Relaxed surfaces of Se2Pd15 (P4mm)

Miller indices refer to the conventional cell with roughly a = 3.9 Å, c = 17.6 Å. A slab's termination, or an adsorbate's site, needn't be the most stable one. Unless it was free, the lattice is the bulk crystal's, which may come from another functional.

A (001) slab (15 Pd and 2 Se atoms, net moment 3.7 μB), relaxed in r2SCAN with the first 6 atoms held:
17
Lattice="3.9412 0 0 0 3.9412 0 0 0 29.5495" pbc="T T F"
Pd 1.971 0 12.546
Pd 0 1.971 12.546
Pd 0 0 14.455
Pd 1.971 1.971 14.491
Pd 1.971 0 16.398
Pd 0 1.971 16.398
Se 1.971 1.971 7.159
Pd 1.971 0 8.619
Pd 0 1.971 8.619
Pd 0 0 10.639
Pd 1.971 1.971 10.558
Pd 1.971 1.971 18.316
Pd 0 0 18.358
Pd 1.971 0 20.295
Pd 0 1.971 20.295
Se 0 0 22.013
Pd 1.971 1.971 22.292

A (113) slab (75 Pd and 10 Se atoms, net moment 17.5 μB), relaxed in r2SCAN with the first 30 atoms held:
85
Lattice="5.5737 0 0 2.7868 19.5464 0 0 0 26.6939" pbc="T T F"
Pd 4.18 10.113 11.332
Pd 6.967 10.113 11.332
Pd 4.18 16.702 11.367
Pd 6.967 16.702 11.367
Pd 2.787 7.714 11.739
Pd 5.574 7.762 11.762
Se 5.574 14.775 11.997
Pd 1.393 5.385 12.178
Pd 4.18 5.385 12.178
Pd 2.787 3.032 12.607
Pd 5.574 3.065 12.622
Pd 1.393 0.711 13.049
Pd 4.18 0.711 13.049
Se 5.574 10.97 13.28
Pd 2.787 11.414 13.49
Pd 2.787 17.94 13.495
Pd 5.574 17.867 13.46
Pd 1.393 8.921 13.851
Pd 4.18 8.921 13.851
Pd 4.18 15.51 13.886
Pd 6.967 15.51 13.886
Pd 5.574 6.522 14.258
Pd 2.787 6.57 14.281
Se 2.787 13.583 14.516
Pd 1.393 4.193 14.697
Pd 4.18 4.193 14.697
Pd 5.574 1.84 15.126
Pd 2.787 1.873 15.141
Pd 4.18 19.065 15.569
Pd 6.967 19.065 15.569
Pd 1.394 7.651 7.274
Pd 4.18 7.651 7.274
Pd 2.787 5.347 7.621
Pd 5.574 5.354 7.612
Pd 1.387 3.07 8.03
Pd 4.186 3.07 8.03
Pd 2.787 0.761 8.474
Pd 5.574 0.781 8.454
Se 5.574 13.218 8.475
Pd 4.165 11.215 8.695
Pd 6.983 11.215 8.695
Pd 2.787 13.722 8.754
Pd 4.208 18.013 8.862
Pd 6.94 18.013 8.862
Pd 5.574 8.94 9.216
Pd 2.787 8.954 9.231
Se 2.787 16.1 9.363
Pd 1.387 6.563 9.705
Pd 4.187 6.563 9.705
Pd 2.787 4.217 10.126
Pd 5.574 4.212 10.125
Pd 1.386 1.885 10.556
Pd 4.187 1.885 10.556
Se 2.787 12.066 10.649
Pd 5.574 12.6 10.94
Pd 2.787 19.076 11.004
Pd 5.574 19.115 10.984
Se 2.787 9.778 15.874
Pd 5.574 10.232 16.006
Pd 2.787 16.681 15.958
Pd 5.574 16.754 15.988
Pd 1.387 7.744 16.382
Pd 4.186 7.744 16.382
Pd 4.191 14.323 16.385
Pd 6.956 14.323 16.385
Pd 5.574 5.354 16.74
Pd 2.787 5.333 16.753
Se 5.574 12.403 17.068
Pd 1.391 2.932 17.245
Pd 4.182 2.932 17.245
Pd 2.787 0.625 17.671
Pd 5.574 0.643 17.679
Pd 4.177 17.869 18.076
Pd 6.97 17.869 18.076
Se 5.574 8.456 18.41
Pd 2.787 9.217 18.418
Pd 5.574 15.493 18.457
Pd 2.787 15.575 18.478
Pd 1.433 6.546 18.876
Pd 4.14 6.546 18.876
Pd 4.162 13.161 18.894
Pd 6.985 13.161 18.894
Pd 2.787 4.226 19.187
Pd 5.574 4.226 19.165
Se 2.787 11.331 19.625

A (101) slab (45 Pd and 6 Se atoms, net moment 8.7 μB), relaxed in r2SCAN with the first 21 atoms held:
51
Lattice="3.9412 0 0 0 18.1024 0 0 0 26.4432" pbc="T T F"
Pd 1.971 0.575 10.987
Pd 1.971 10.475 11.176
Pd 0 2.556 11.428
Pd 0 12.421 11.61
Pd 1.971 4.414 11.843
Pd 1.971 14.47 12.067
Pd 0 6.277 12.259
Se 1.971 16.811 12.589
Pd 1.971 8.174 12.682
Pd 0 0.146 12.91
Pd 0 10.097 13.111
Pd 1.971 2.048 13.334
Pd 1.971 11.992 13.533
Pd 0 3.985 13.766
Se 0 13.562 13.883
Pd 1.971 5.883 14.19
Pd 0 7.745 14.605
Pd 1.971 17.82 14.833
Pd 1.971 9.617 15.022
Pd 0 1.698 15.275
Pd 0 11.563 15.457
Pd 1.971 1.919 7.12
Pd 0 3.63 7.62
Pd 1.971 5.365 8.035
Se 1.971 17.914 8.401
Pd 0 7.173 8.457
Pd 1.971 9.019 8.863
Pd 0 1.134 8.984
Pd 0 10.886 9.31
Pd 1.971 2.989 9.563
Pd 1.971 12.767 9.571
Se 0 14.282 9.886
Pd 1.971 15.969 9.858
Pd 0 4.883 9.96
Pd 1.971 6.751 10.367
Pd 0 8.607 10.782
Pd 1.971 3.559 15.666
Pd 0 5.424 16.087
Pd 1.971 13.641 16.212
Pd 1.971 7.296 16.494
Se 1.971 16.075 16.616
Pd 0 17.494 16.778
Pd 0 9.195 16.892
Pd 1.971 1.271 17.13
Pd 1.971 11.086 17.435
Pd 0 3.165 17.584
Se 0 12.572 17.748
Pd 1.971 5.02 17.995
Pd 0 6.863 18.406
Pd 1.971 8.669 18.8
Pd 0 10.49 19.235

A (113) slab (75 Pd and 10 Se atoms, net moment 17.9 μB), relaxed in r2SCAN with the first 31 atoms held:
85
Lattice="5.5737 0 0 2.7868 19.5464 0 0 0 26.6449" pbc="T T F"
Pd 1.393 5.385 11.076
Pd 4.18 5.385 11.076
Pd 2.787 3.032 11.505
Pd 5.574 3.065 11.52
Pd 1.393 0.711 11.948
Pd 4.18 0.711 11.948
Se 5.574 10.97 12.178
Pd 2.787 11.414 12.388
Pd 2.787 17.94 12.393
Pd 5.574 17.867 12.359
Pd 1.393 8.921 12.75
Pd 4.18 8.921 12.75
Pd 4.18 15.51 12.785
Pd 6.967 15.51 12.785
Pd 5.574 6.522 13.156
Pd 2.787 6.57 13.179
Se 2.787 13.583 13.414
Pd 1.393 4.193 13.595
Pd 4.18 4.193 13.595
Pd 5.574 1.84 14.024
Pd 2.787 1.873 14.039
Pd 4.18 19.065 14.467
Pd 6.967 19.065 14.467
Se 2.787 9.778 14.697
Pd 5.574 10.222 14.907
Pd 2.787 16.675 14.878
Pd 5.574 16.748 14.912
Pd 1.393 7.729 15.269
Pd 4.18 7.729 15.269
Pd 4.18 14.318 15.304
Pd 6.967 14.318 15.304
Se 5.57 13.038 6.888
Pd 2.788 0.834 7.452
Pd 5.574 0.842 7.472
Pd 4.181 11.271 7.781
Pd 6.96 11.271 7.781
Pd 4.228 18.082 7.771
Pd 6.921 18.081 7.771
Se 2.788 16.172 8.069
Pd 2.785 8.936 8.182
Pd 5.572 8.875 8.177
Pd 1.395 6.581 8.57
Pd 4.179 6.581 8.571
Pd 4.178 14.094 8.712
Pd 6.966 14.099 8.707
Pd 2.787 4.287 8.961
Pd 5.574 4.27 8.961
Pd 1.391 1.992 9.429
Pd 4.184 1.992 9.429
Se 2.783 12.096 9.654
Pd 2.787 19.103 9.919
Pd 5.574 19.143 9.906
Pd 4.167 16.656 10.199
Pd 6.984 16.657 10.2
Pd 4.18 10.101 10.263
Pd 6.965 10.102 10.262
Pd 2.787 7.703 10.668
Pd 5.574 7.741 10.681
Se 5.575 14.739 10.843
Pd 2.792 5.354 15.677
Pd 5.576 5.381 15.659
Se 5.574 12.396 15.989
Pd 1.391 3.03 16.091
Pd 4.187 3.028 16.09
Pd 2.788 0.685 16.515
Pd 5.575 0.7 16.517
Pd 4.174 17.876 16.936
Pd 6.975 17.876 16.936
Se 5.627 8.459 17.29
Pd 2.691 9.181 17.296
Pd 5.572 15.443 17.409
Pd 2.786 15.487 17.447
Pd 1.427 6.496 17.802
Pd 4.164 6.532 17.789
Pd 4.166 13.109 17.833
Pd 6.973 13.118 17.84
Pd 2.795 4.187 18.17
Pd 5.575 4.179 18.179
Se 2.778 11.275 18.521
Pd 1.392 1.866 18.603
Pd 4.19 1.863 18.605
Pd 2.789 19.118 19.015
Pd 5.575 19.124 19.016
Pd 4.186 16.813 19.356
Pd 6.962 16.812 19.356

A (112) slab (60 Pd and 8 Se atoms, net moment 14.2 μB), relaxed in r2SCAN with the first 26 atoms held:
68
Lattice="5.5737 0 0 0 18.5265 0 0 0 24.6019" pbc="T T F"
Pd 1.393 17.831 10.54
Pd 4.18 17.831 10.54
Se 2.787 13.251 10.557
Pd 0 13.72 10.704
Pd 0 5.295 10.969
Pd 2.787 5.33 10.98
Pd 1.393 11.298 11.402
Pd 4.18 11.298 11.402
Se 0 16.007 11.426
Pd 1.393 3.055 11.724
Pd 4.18 3.055 11.724
Pd 0 9.028 12.146
Pd 2.787 8.978 12.131
Pd 0 0.744 12.455
Pd 2.787 0.82 12.48
Pd 1.393 6.729 12.882
Pd 4.18 6.729 12.882
Se 0 12.413 13.214
Pd 1.393 16.993 13.198
Pd 4.18 16.993 13.198
Pd 2.787 12.881 13.362
Pd 0 4.491 13.638
Pd 2.787 4.457 13.627
Pd 1.393 10.46 14.059
Pd 4.18 10.46 14.059
Se 2.787 15.169 14.084
Pd 0 2.459 7.266
Pd 2.787 2.472 7.292
Pd 1.394 8.358 7.706
Pd 4.18 8.358 7.706
Pd 1.347 0.223 7.904
Pd 4.226 0.223 7.904
Se 0 13.99 8.161
Pd 0 6.128 8.309
Pd 2.787 6.125 8.321
Pd 2.787 14.526 8.379
Se 2.787 16.956 8.639
Pd 1.415 12.066 8.685
Pd 4.159 12.066 8.685
Pd 1.396 3.945 9.046
Pd 4.178 3.945 9.046
Pd 0 9.869 9.467
Pd 2.787 9.887 9.483
Pd 0 1.664 9.839
Pd 2.787 1.631 9.862
Pd 1.384 7.575 10.255
Pd 4.189 7.575 10.255
Pd 1.384 2.192 14.347
Pd 4.189 2.192 14.347
Pd 0 8.143 14.773
Pd 2.787 8.161 14.754
Pd 2.787 18.372 15.128
Pd 0 18.418 15.156
Pd 1.395 5.857 15.569
Pd 4.179 5.857 15.569
Pd 1.386 16.114 15.842
Pd 4.188 16.114 15.842
Pd 0 12.174 15.866
Se 2.787 11.46 15.96
Pd 0 3.662 16.28
Pd 2.787 3.665 16.275
Pd 1.354 9.639 16.708
Pd 4.22 9.639 16.708
Se 0 14.409 16.794
Pd 1.4 1.427 16.888
Pd 4.174 1.427 16.888
Pd 0 7.388 17.332
Pd 2.787 7.385 17.31

A (100) slab (45 Pd and 6 Se atoms, net moment 8.8 μB), relaxed in r2SCAN with the first 17 atoms held:
51
Lattice="3.9412 0 0 0 17.6682 0 0 0 24.1329" pbc="T T F"
Pd 1.971 1.469 11.081
Pd 0 3.498 11.081
Pd 1.971 5.402 11.081
Pd 0 7.311 11.081
Pd 1.971 9.254 11.081
Pd 0 11.224 11.081
Pd 1.971 13.166 11.081
Se 0 14.774 11.081
Pd 0 1.469 13.052
Pd 1.971 3.417 13.052
Pd 0 5.402 13.052
Pd 1.971 7.347 13.052
Pd 0 9.254 13.052
Pd 1.971 11.172 13.052
Pd 0 13.166 13.052
Pd 1.971 15.265 13.052
Se 1.971 17.664 13.052
Pd 1.971 12.95 7.029
Se 0 14.479 7.036
Pd 1.971 1.712 7.149
Pd 0 3.581 7.2
Pd 1.971 5.429 7.187
Pd 0 7.328 7.194
Pd 1.971 9.224 7.182
Pd 0 11.132 7.207
Pd 1.971 15.274 8.627
Se 1.971 0.027 8.943
Pd 0 1.476 9.076
Pd 0 5.421 9.142
Pd 1.971 7.342 9.131
Pd 0 9.258 9.143
Pd 1.971 11.183 9.137
Pd 0 13.171 9.109
Pd 1.971 3.467 9.18
Pd 0 3.478 14.997
Pd 1.971 5.402 14.988
Pd 0 7.326 15.003
Pd 1.971 9.25 15.001
Pd 0 11.201 14.982
Pd 1.971 13.157 15.015
Pd 1.971 1.46 15.051
Se 0 14.781 15.197
Pd 1.971 15.471 16.579
Pd 1.971 3.496 16.911
Pd 0 5.434 16.937
Pd 1.971 7.344 16.942
Pd 0 9.25 16.949
Pd 1.971 11.149 16.924
Pd 0 1.619 17.027
Pd 0 13.1 16.985
Se 1.971 0.189 17.179

A (112) slab (60 Pd and 8 Se atoms, net moment 14 μB), relaxed in r2SCAN with the first 25 atoms held:
68
Lattice="5.5737 0 0 0 18.5265 0 0 0 24.5037" pbc="T T F"
Pd 1.393 6.729 10.549
Pd 4.18 6.729 10.549
Se 0 12.413 10.881
Pd 1.393 16.993 10.865
Pd 4.18 16.993 10.865
Pd 2.787 12.881 11.029
Pd 0 4.491 11.305
Pd 2.787 4.457 11.294
Pd 1.393 10.46 11.726
Pd 4.18 10.46 11.726
Se 2.787 15.169 11.751
Pd 1.393 2.217 12.048
Pd 4.18 2.217 12.048
Pd 0 8.139 12.455
Pd 2.787 8.189 12.471
Pd 2.787 18.432 12.78
Pd 0 18.508 12.804
Pd 1.393 5.891 13.207
Pd 4.18 5.891 13.207
Se 2.787 11.574 13.539
Pd 1.393 16.154 13.523
Pd 4.18 16.154 13.523
Pd 0 12.043 13.687
Pd 0 3.618 13.952
Pd 2.787 3.653 13.962
Pd 0 9.661 7.245
Pd 2.787 9.701 7.259
Pd 0 1.642 7.613
Pd 2.787 1.629 7.592
Pd 1.396 7.478 7.93
Pd 4.177 7.478 7.93
Pd 1.44 17.921 8.228
Pd 4.133 17.921 8.228
Se 2.787 13.227 8.525
Pd 0 5.289 8.624
Pd 2.787 5.292 8.622
Pd 0 13.723 8.693
Pd 1.38 11.27 8.982
Pd 4.194 11.27 8.982
Se 0 16.131 8.964
Pd 1.389 3.105 9.371
Pd 4.185 3.105 9.371
Pd 0 9.017 9.847
Pd 2.787 8.987 9.838
Pd 0 0.791 10.188
Pd 2.787 0.824 10.172
Pd 1.388 9.604 14.377
Pd 4.185 9.604 14.377
Se 0 14.336 14.459
Pd 1.402 1.355 14.668
Pd 4.171 1.355 14.668
Pd 0 7.29 15.138
Pd 2.787 7.277 15.167
Pd 0 17.541 15.457
Pd 2.787 17.59 15.483
Pd 1.392 5.064 15.879
Pd 4.182 5.064 15.879
Pd 2.787 11.349 16.175
Pd 1.405 15.292 16.19
Pd 4.168 15.292 16.19
Se 0 10.604 16.258
Pd 0 2.859 16.576
Pd 2.787 2.85 16.577
Pd 1.419 8.768 16.977
Pd 4.154 8.768 16.977
Se 2.787 13.572 17.132
Pd 1.386 0.615 17.21
Pd 4.188 0.615 17.21

A (102) slab (45 Pd and 6 Se atoms, net moment 8.8 μB), relaxed in r2SCAN with the first 25 atoms held:
51
Lattice="3.9412 0 0 0 19.3467 0 0 0 28.0437" pbc="T T F"
Pd 0 1.588 11.566
Pd 1.971 12.023 11.906
Se 1.971 16.934 11.939
Pd 0 7.648 12.111
Pd 1.971 3.327 12.342
Pd 0 18.279 12.539
Se 0 13.492 12.561
Pd 1.971 9.4 12.893
Pd 0 5.071 13.119
Pd 1.971 0.712 13.333
Pd 0 11.221 13.705
Pd 1.971 6.845 13.911
Pd 0 2.524 14.141
Pd 1.971 17.477 14.338
Pd 1.971 13.138 14.561
Pd 0 8.645 14.714
Pd 1.971 4.301 14.934
Pd 0 19.329 15.165
Pd 1.971 10.418 15.505
Se 1.971 15.329 15.538
Pd 0 6.042 15.711
Pd 1.971 1.721 15.941
Pd 0 16.674 16.138
Se 0 11.887 16.16
Pd 1.971 7.794 16.492
Pd 1.971 1.767 7.209
Pd 0 3.398 8.036
Se 1.971 18.878 8.182
Pd 1.971 5.027 8.789
Pd 0 0.743 8.885
Pd 0 6.715 9.559
Pd 1.971 2.415 9.816
Pd 1.971 8.448 10.334
Pd 0 4.176 10.587
Pd 1.971 19.097 10.671
Pd 0 10.199 11.162
Pd 1.971 5.914 11.354
Pd 1.971 14.631 11.525
Pd 0 3.459 16.703
Pd 1.971 18.491 16.877
Pd 0 9.512 17.306
Pd 1.971 5.199 17.477
Pd 0 0.925 17.718
Pd 0 6.929 18.262
Pd 1.971 11.182 18.272
Pd 1.971 2.66 18.499
Pd 1.971 8.606 19.222
Pd 0 4.349 19.274
Se 0 10.041 19.748
Pd 1.971 5.992 20.049
Pd 0 7.664 20.847

A (102) slab (75 Pd and 10 Se atoms, net moment 15.8 μB), relaxed in r2SCAN with the first 25 atoms held:
85
Lattice="3.9412 0 0 0 19.3467 0 0 0 35.2421" pbc="T T F"
Pd 0 19.329 15.165
Pd 1.971 10.418 15.505
Se 1.971 15.329 15.538
Pd 0 6.042 15.711
Pd 1.971 1.721 15.941
Pd 0 16.674 16.138
Se 0 11.887 16.16
Pd 1.971 7.794 16.492
Pd 0 3.465 16.719
Pd 1.971 18.453 16.932
Pd 0 9.615 17.304
Pd 1.971 5.239 17.51
Pd 0 0.919 17.74
Pd 1.971 15.871 17.938
Pd 1.971 11.532 18.16
Pd 0 7.039 18.313
Pd 1.971 2.695 18.533
Pd 0 17.724 18.764
Pd 1.971 8.812 19.104
Se 1.971 13.723 19.137
Pd 0 4.437 19.31
Pd 1.971 0.116 19.54
Pd 0 15.068 19.737
Se 0 10.281 19.759
Pd 1.971 6.188 20.091
Pd 1.971 1.982 7.177
Pd 0 3.58 8.042
Se 1.971 19.078 8.094
Pd 0 0.92 8.83
Pd 1.971 5.163 8.812
Pd 0 6.794 9.602
Pd 1.971 2.555 9.818
Pd 1.971 8.485 10.364
Pd 0 4.256 10.63
Pd 1.971 19.246 10.584
Pd 0 10.182 11.132
Pd 1.971 5.966 11.398
Pd 0 1.659 11.563
Pd 1.971 11.962 11.646
Se 1.971 17.066 11.768
Se 0 13.352 12.141
Pd 0 7.696 12.171
Pd 1.971 3.374 12.396
Pd 0 18.356 12.461
Pd 1.971 14.825 12.793
Pd 1.971 9.482 12.924
Pd 0 5.124 13.17
Pd 1.971 0.727 13.31
Pd 0 11.374 13.636
Pd 1.971 6.897 13.941
Pd 0 2.53 14.153
Pd 1.971 17.463 14.262
Pd 0 8.688 14.713
Pd 1.971 13.031 14.806
Pd 1.971 4.306 14.948
Pd 0 1.863 20.301
Pd 1.971 16.835 20.518
Pd 0 8.074 20.944
Pd 1.971 3.645 21.086
Pd 0 18.642 21.312
Pd 1.971 14.229 21.547
Pd 1.971 10.148 21.586
Pd 0 5.483 21.894
Pd 1.971 1.069 22.088
Pd 0 16.088 22.321
Pd 1.971 7.316 22.696
Pd 0 2.832 22.852
Se 1.971 12.187 22.942
Pd 1.971 17.844 23.083
Pd 0 13.544 23.4
Pd 1.971 4.567 23.64
Se 0 8.573 23.701
Pd 0 0.239 23.859
Pd 1.971 15.313 24.071
Pd 0 6.226 24.528
Pd 1.971 1.969 24.625
Pd 0 17.06 24.877
Pd 0 3.67 25.425
Pd 1.971 7.953 25.448
Pd 1.971 18.771 25.651
Pd 0 1.083 26.436
Pd 1.971 5.326 26.412
Se 0 6.693 27.03
Pd 1.971 2.696 27.212
Pd 0 4.337 28.036

A (111) slab (60 Pd and 8 Se atoms, net moment 14 μB), relaxed in r2SCAN with the first 23 atoms held:
68
Lattice="5.5737 0 0 2.7868 17.8866 0 0 0 25.2073" pbc="T T F"
Pd 2.787 2.507 10.876
Pd 5.574 2.587 10.889
Pd 4.18 12.354 11.019
Pd 6.967 12.354 11.019
Pd 2.787 6.389 11.488
Pd 5.574 6.353 11.483
Pd 1.393 0.365 11.949
Pd 4.18 0.365 11.949
Pd 2.787 10.167 12.084
Pd 5.574 10.219 12.093
Pd 1.393 4.25 12.562
Pd 4.18 4.25 12.562
Se 5.574 13.725 12.646
Pd 2.787 14.211 12.722
Se 2.787 16.58 13.096
Pd 1.393 8.055 13.162
Pd 4.18 8.055 13.162
Pd 5.574 2.073 13.629
Pd 2.787 2.152 13.641
Pd 4.18 11.919 13.771
Pd 6.967 11.919 13.771
Pd 2.787 5.919 14.236
Pd 5.574 5.954 14.241
Se 5.48 14.553 7.399
Se 2.831 17.696 7.482
Pd 1.402 8.889 7.807
Pd 4.186 8.895 7.802
Pd 3.121 15.293 7.775
Pd 5.582 2.962 8.23
Pd 2.8 3.055 8.247
Pd 4.174 12.668 8.197
Pd 7.005 12.807 8.228
Pd 2.793 6.771 8.741
Pd 5.578 6.778 8.73
Pd 4.197 0.82 9.145
Pd 1.409 0.846 9.15
Pd 2.786 10.679 9.326
Pd 5.59 10.66 9.31
Pd 1.396 4.723 9.781
Pd 4.188 4.722 9.78
Se 2.759 14.104 9.914
Pd 5.556 14.654 9.951
Se 5.583 17.06 10.302
Pd 1.387 8.498 10.437
Pd 4.191 8.507 10.434
Pd 4.195 17.779 14.706
Pd 6.954 17.779 14.706
Pd 2.787 9.744 14.806
Pd 5.576 9.729 14.82
Pd 1.386 3.818 15.282
Pd 4.188 3.816 15.283
Se 2.816 13.147 15.536
Pd 5.523 13.752 15.507
Pd 1.397 7.586 15.939
Pd 4.178 7.589 15.942
Se 5.573 16.129 16.037
Pd 2.787 1.674 16.346
Pd 5.574 1.683 16.392
Pd 4.216 11.436 16.548
Pd 6.934 11.463 16.534
Pd 2.788 5.545 16.992
Pd 5.574 5.541 16.992
Pd 4.151 17.489 17.427
Pd 6.993 17.492 17.429
Pd 2.783 9.311 17.467
Pd 5.579 9.321 17.48
Pd 1.394 3.428 17.919
Pd 4.181 3.427 17.92

A (110) slab (60 Pd and 8 Se atoms, net moment 14.4 μB), relaxed in r2SCAN with the first 34 atoms held:
68
Lattice="5.5737 0 0 0 17.6682 0 0 0 26.8207" pbc="T T F"
Pd 1.393 1.469 11.32
Pd 4.18 1.469 11.32
Pd 1.393 5.402 11.32
Pd 4.18 5.402 11.32
Pd 1.393 9.254 11.32
Pd 4.18 9.254 11.32
Pd 1.393 13.166 11.32
Pd 4.18 13.166 11.32
Pd 0 3.417 12.714
Pd 2.787 3.498 12.714
Pd 0 7.347 12.714
Pd 2.787 7.311 12.714
Pd 0 11.172 12.714
Pd 2.787 11.224 12.714
Se 2.787 14.774 12.714
Pd 0 15.265 12.714
Se 0 17.664 12.714
Pd 1.393 1.469 14.107
Pd 4.18 1.469 14.107
Pd 1.393 5.402 14.107
Pd 4.18 5.402 14.107
Pd 1.393 9.254 14.107
Pd 4.18 9.254 14.107
Pd 1.393 13.166 14.107
Pd 4.18 13.166 14.107
Pd 2.787 3.417 15.5
Pd 0 3.498 15.5
Pd 0 7.311 15.5
Pd 2.787 7.347 15.5
Pd 0 11.224 15.5
Pd 2.787 11.172 15.5
Se 0 14.774 15.5
Pd 2.787 15.265 15.5
Se 2.787 17.664 15.5
Se 0 0.218 7.105
Se 2.787 14.792 7.49
Pd 0 15.501 7.646
Pd 1.378 13.082 8.546
Pd 4.196 13.082 8.546
Pd 1.375 1.532 8.561
Pd 4.198 1.532 8.561
Se 2.787 0.063 9.893
Pd 0 11.194 9.943
Pd 2.787 3.434 9.955
Pd 0 3.521 9.96
Pd 0 7.317 10.031
Pd 2.787 7.341 10.029
Pd 2.787 11.155 9.953
Se 0 14.727 9.967
Pd 2.787 15.302 9.989
Pd 1.374 1.479 16.884
Pd 4.2 1.479 16.884
Pd 1.403 5.415 16.858
Pd 4.171 5.415 16.858
Pd 1.386 9.249 16.856
Pd 4.188 9.249 16.856
Pd 1.405 13.204 16.892
Pd 4.169 13.204 16.892
Pd 0 3.384 18.201
Pd 2.787 3.398 18.242
Pd 0 11.28 18.226
Pd 2.787 11.292 18.198
Pd 0 7.334 18.329
Pd 2.787 7.339 18.323
Pd 1.4 5.337 19.505
Pd 4.174 5.337 19.505
Pd 1.389 9.339 19.503
Pd 4.184 9.339 19.503
